Relaxed surfaces of ZnHg2Cd2Te5 (C2)

Miller indices refer to the conventional cell with roughly a = 14.4 Å, b = 6.4 Å, c = 10.2 Å, beta = 135.0°. A slab's termination, or an adsorbate's site, needn't be the most stable one. Unless it was free, the lattice is the bulk crystal's, which may come from another functional.

A (100) slab (6 Cd, 6 Hg, 15 Te and 3 Zn atoms), relaxed in r2SCAN+rVV10:
30
Lattice="6.4384 0 0 0 10.1602 0 0 0 30.5068" pbc="T T F"
Te 4.479 6.212 8.182
Hg 0.003 4.491 8.541
Te 1.974 2.881 9.204
Cd 5.98 7.95 9.808
Te 4.711 0.221 9.907
Zn 3.184 5.017 10.223
Cd 0.066 1.989 11.161
Te 1.783 7.084 11.183
Te 4.813 4.114 12.125
Hg 3.428 9.363 12.154
Hg 0.049 6.127 13.21
Te 1.538 0.96 13.321
Cd 3.261 3.002 14.215
Te 4.935 8.239 14.281
Zn 0.027 0 15.253
Te 1.674 5.08 15.253
Te 4.935 1.922 16.226
Cd 3.261 7.158 16.292
Te 1.538 9.2 17.185
Hg 0.049 4.033 17.297
Hg 3.428 0.797 18.353
Te 4.813 6.047 18.382
Te 1.783 3.076 19.323
Cd 0.066 8.171 19.346
Zn 3.184 5.143 20.283
Te 4.711 9.939 20.6
Cd 5.98 2.21 20.699
Te 1.974 7.28 21.303
Hg 0.003 5.669 21.966
Te 4.479 3.948 22.325

A (30-2) slab (10 Cd, 10 Hg, 25 Te and 5 Zn atoms), relaxed in r2SCAN+rVV10:
50
Lattice="6.4384 0 0 0 22.7256 0 0 0 23.6654" pbc="T T F"
Te 4.906 4.569 7.02
Te 4.878 22.712 6.996
Te 4.795 9.223 7.083
Te 4.763 13.478 7.079
Te 5.004 18.116 7.19
Hg 3.587 2.276 7.85
Cd 3.576 6.856 7.852
Zn 3.576 11.346 7.904
Cd 3.586 15.847 7.899
Hg 3.605 20.416 7.863
Cd 6.303 13.578 9.426
Cd 6.278 22.714 9.434
Hg 6.173 4.482 9.513
Hg 6.247 9.11 9.465
Te 1.593 11.34 9.544
Zn 6.309 18.16 9.455
Te 1.39 20.338 9.538
Te 1.449 6.786 9.606
Te 1.377 15.975 9.559
Te 1.529 2.255 9.696
Te 4.853 18.204 11.701
Te 4.623 0.096 11.77
Zn 3.079 2.258 11.833
Te 4.784 13.621 11.833
Hg 3.155 15.937 11.761
Cd 3.092 20.427 11.781
Te 4.623 4.421 11.895
Cd 3.092 6.815 11.884
Hg 3.155 11.305 11.904
Te 4.853 9.038 11.964
Te 1.529 2.262 13.969
Te 1.39 6.904 14.128
Te 1.377 11.267 14.106
Te 1.593 15.903 14.121
Te 1.449 20.456 14.059
Hg 6.173 0.035 14.152
Cd 6.278 4.528 14.231
Zn 6.309 9.082 14.21
Cd 6.303 13.665 14.239
Hg 6.247 18.133 14.201
Hg 3.587 2.241 15.815
Hg 3.605 6.826 15.802
Cd 3.586 11.396 15.766
Zn 3.576 15.896 15.761
Cd 3.576 20.386 15.813
Te 5.004 9.126 16.475
Te 4.763 13.764 16.586
Te 4.795 18.019 16.583
Te 4.906 22.674 16.645
Te 4.878 4.531 16.67

A (101) slab (10 Cd, 10 Hg, 25 Te and 5 Zn atoms), relaxed in r2SCAN+rVV10:
50
Lattice="6.4384 0 0 0 22.6937 0 0 0 23.6768" pbc="T T F"
Te 1.699 4.428 7.027
Te 1.575 13.613 6.986
Te 1.503 18.187 7.017
Te 1.621 0.185 7.095
Te 1.424 9.066 7.21
Cd 2.848 15.918 7.844
Hg 2.8 20.486 7.834
Zn 2.874 2.291 7.889
Hg 2.864 6.797 7.881
Cd 2.867 11.331 7.891
Hg 0.194 4.56 9.376
Cd 0.141 0.078 9.479
Te 4.853 2.322 9.526
Zn 0.139 9.094 9.488
Hg 0.255 13.628 9.451
Cd 0.156 18.123 9.486
Te 5.051 6.916 9.586
Te 5.06 11.276 9.575
Te 4.975 20.446 9.565
Te 4.9 15.857 9.693
Te 1.59 9.089 11.734
Te 1.656 4.543 11.838
Cd 3.306 6.83 11.795
Hg 3.331 11.335 11.816
Zn 3.361 15.89 11.838
Te 1.8 18.046 11.823
Te 1.59 -0.002 11.943
Cd 3.306 2.257 11.882
Te 1.8 13.734 11.854
Hg 3.331 20.445 11.861
Te 4.9 15.923 13.984
Te 5.051 2.171 14.091
Te 4.975 11.335 14.112
Te 5.06 20.505 14.102
Te 4.853 6.765 14.15
Cd 0.141 9.009 14.198
Cd 0.156 13.657 14.191
Hg 0.255 18.153 14.226
Zn 0.139 22.687 14.189
Hg 0.194 4.527 14.301
Hg 2.864 2.29 15.796
Zn 2.874 6.796 15.787
Hg 2.8 11.295 15.843
Cd 2.848 15.862 15.832
Cd 2.867 20.449 15.785
Te 1.424 0.021 16.467
Te 1.699 4.659 16.65
Te 1.621 8.902 16.582
Te 1.503 13.593 16.66
Te 1.575 18.167 16.691

A (42-1) slab (10 Cd, 10 Hg, 25 Te and 5 Zn atoms), relaxed in r2SCAN+rVV10 with the first 10 atoms held:
50
Lattice="7.8777 0 0 2.6262 18.5483 0 0 0 23.7291" pbc="T T F"
Te 7.921 13.993 11.735
Te 7.738 2.852 11.831
Hg 2.663 7.413 11.822
Cd 5.223 14.824 11.842
Hg 7.834 0.031 11.899
Zn 5.248 3.723 11.86
Te 5.28 6.363 11.865
Cd 7.894 11.178 11.868
Te 5.247 17.636 11.858
Te 2.671 10.242 11.994
Te 5.368 17.757 6.975
Te 7.971 2.892 7.053
Te 5.18 6.658 7.087
Te 2.762 10.126 7.092
Te 8.091 14.091 7.237
Cd 0.335 0.259 7.869
Hg 5.597 4.04 7.894
Zn 2.962 7.681 7.909
Hg 8.318 11.409 7.875
Cd 5.612 15.151 7.887
Hg 6.488 18.498 9.421
Cd 1.269 3.689 9.477
Te 1.299 6.535 9.502
Cd 6.469 7.403 9.471
Hg 3.797 11.081 9.513
Zn 9.161 14.843 9.509
Te 6.517 10.215 9.62
Te 3.781 13.941 9.572
Te 9.154 17.495 9.623
Te 3.944 2.792 9.748
Te 3.964 2.837 13.989
Te 1.249 6.472 14.108
Te 6.411 10.228 14.096
Te 3.911 13.76 14.091
Cd 3.892 0.021 14.239
Cd 1.25 3.645 14.199
Zn 3.907 11.106 14.224
Hg 9.107 14.727 14.233
Te 9.184 17.603 14.223
Hg 6.425 7.374 14.296
Zn 0.339 0.245 15.78
Cd 3.021 7.689 15.833
Cd 8.223 11.412 15.819
Hg 5.563 15.145 15.848
Hg 5.696 3.944 15.868
Te 2.825 10.373 16.491
Te 8.044 2.684 16.608
Te 5.194 17.782 16.593
Te 7.961 14.03 16.687
Te 5.376 6.551 16.753

A (22-3) slab (10 Cd, 10 Hg, 25 Te and 5 Zn atoms), relaxed in r2SCAN+rVV10 with the first 10 atoms held:
50
Lattice="7.8622 0 0 2.5791 18.5656 0 0 0 23.7203" pbc="T T F"
Te 9.196 17.662 11.74
Cd 6.503 7.436 11.841
Hg 3.961 0.048 11.857
Hg 1.262 3.673 11.888
Te 1.292 6.5 11.87
Te 6.386 10.25 11.902
Zn 3.901 11.142 11.872
Te 3.916 13.78 11.85
Cd 9.167 14.841 11.893
Te 3.977 2.866 11.981
Te 4.069 13.974 6.997
Te 4.025 2.91 7.076
Te 1.247 6.627 7.094
Te 6.67 10.109 7.078
Te 9.317 17.803 7.241
Hg 4.272 0.288 7.933
Cd 1.619 3.996 7.891
Zn 6.89 7.672 7.899
Cd 4.317 11.361 7.872
Hg 9.58 15.12 7.883
Cd 5.184 3.676 9.517
Te 5.236 6.516 9.498
Hg 2.52 7.433 9.451
Hg 7.726 11.039 9.494
Cd 5.136 14.812 9.461
Zn 10.396 18.53 9.512
Te 7.814 2.62 9.618
Te 7.799 13.889 9.615
Te 5.035 17.644 9.638
Te 2.606 10.254 9.744
Te 2.594 10.211 13.984
Te 5.19 6.341 14.094
Te 5.159 17.593 14.102
Te 7.688 2.783 14.161
Zn 5.188 3.683 14.235
Te 7.836 13.961 14.22
Cd 10.356 18.516 14.209
Cd 2.562 7.386 14.261
Hg 7.755 11.104 14.284
Hg 5.081 14.752 14.284
Cd 4.36 0.231 15.832
Hg 1.678 4.002 15.837
Zn 9.48 15.107 15.84
Hg 6.869 7.659 15.859
Cd 4.216 11.433 15.858
Te 4.137 2.91 16.5
Te 9.279 17.556 16.622
Te 1.422 6.614 16.707
Te 6.601 10.291 16.702
Te 3.825 14.05 16.684

A (10-1) slab (6 Cd, 6 Hg, 15 Te and 3 Zn atoms), relaxed in r2SCAN+rVV10 with the first 14 atoms held:
30
Lattice="6.4384 0 0 0 10.1519 0 0 0 30.64" pbc="T T F"
Te 1.61 0.012 12.27
Zn 3.222 5.088 12.27
Te 4.724 7.031 13.234
Hg 0.005 2.103 13.29
Te 1.712 4.147 14.22
Cd 3.216 9.148 14.342
Cd 6.435 6.116 15.278
Te 4.931 0.965 15.4
Hg 3.224 3.009 16.33
Te 1.504 8.232 16.387
Zn 0.003 0.024 17.35
Te 4.83 5.1 17.35
Te 1.504 1.967 18.314
Hg 3.224 7.191 18.37
Te 1.771 2.075 8.08
Zn 0.079 0.383 8.628
Te 4.791 8.867 9.104
Cd 0.554 3.858 9.866
Cd 3.323 0.861 10.203
Te 1.982 6.154 10.193
Hg 0.084 7.915 11.246
Te 4.728 3.109 11.282
Te 4.925 9.282 19.304
Cd 0.043 4.201 19.426
Cd 3.287 1.215 20.39
Te 1.937 5.93 20.574
Hg 0.603 8.289 20.797
Te 4.648 3.434 21.519
Hg 0.08 1.686 22.142
Te 1.951 10.026 22.568
